Relaxed crystal structures

Zn2GeSiP4 (I-4), relaxed in HSE06:
{"group": "I-4", "cell": {"a": 5.439, "c": 10.598}, "sites": [["Zn", "2a", 0, 0, 0], ["Zn", "2c", 0, 0.5, 0.25], ["Ge", "2b", 0, 0, 0.5], ["Si", "2d", 0, 0.5, 0.75], ["P", "8g", 0.2363, 0.2562, 0.6277]]}

Zn2GeSiAs4 (I-4), relaxed in HSE06:
{"group": "I-4", "cell": {"a": 5.666, "c": 11.064}, "sites": [["Zn", "2a", 0, 0, 0], ["Zn", "2c", 0, 0.5, 0.25], ["Ge", "2b", 0, 0, 0.5], ["Si", "2d", 0, 0.5, 0.75], ["As", "8g", 0.2402, 0.2559, 0.6276]]}

Zn2SnSiP4 (I-4), relaxed in HSE06:
{"group": "I-4", "cell": {"a": 5.534, "c": 10.907}, "sites": [["Zn", "2a", 0, 0, 0], ["Zn", "2c", 0, 0.5, 0.25], ["Sn", "2b", 0, 0, 0.5], ["Si", "2d", 0, 0.5, 0.75], ["P", "8g", 0.2484, 0.2712, 0.6332]]}

Cd2SnSiP4 (I-4), relaxed in HSE06:
{"group": "I-4", "cell": {"a": 5.809, "c": 11.049}, "sites": [["Cd", "2a", 0, 0, 0], ["Cd", "2c", 0, 0.5, 0.25], ["Sn", "2b", 0, 0, 0.5], ["Si", "2d", 0, 0.5, 0.75], ["P", "8g", 0.2222, 0.2704, 0.6336]]}

CdSnP2 (I-42d), relaxed in HSE06:
{"group": "I-42d", "cell": {"a": 5.933, "c": 11.586}, "sites": [["Cd", "4a", 0, 0, 0], ["Sn", "4b", 0, 0, 0.5], ["P", "8d", 0.2591, 0.25, 0.125]]}

Cd2GeSiP4 (I-4), relaxed in HSE06:
{"group": "I-4", "cell": {"a": 5.728, "c": 10.657}, "sites": [["Cd", "2a", 0, 0, 0], ["Cd", "2c", 0, 0.5, 0.25], ["Ge", "2b", 0, 0, 0.5], ["Si", "2d", 0, 0.5, 0.75], ["P", "8g", 0.2098, 0.256, 0.628]]}

CdSiP2 (I-42d), relaxed in HSE06:
{"group": "I-42d", "cell": {"a": 5.692, "c": 10.49}, "sites": [["Cd", "4a", 0, 0, 0], ["Si", "4b", 0, 0, 0.5], ["P", "8d", 0.2967, 0.25, 0.125]]}

Cd2GeSiAs4 (I-4), relaxed in HSE06:
{"group": "I-4", "cell": {"a": 5.951, "c": 11.131}, "sites": [["Cd", "2a", 0, 0, 0], ["Cd", "2c", 0, 0.5, 0.25], ["Ge", "2b", 0, 0, 0.5], ["Si", "2d", 0, 0.5, 0.75], ["As", "8g", 0.2149, 0.2557, 0.6278]]}
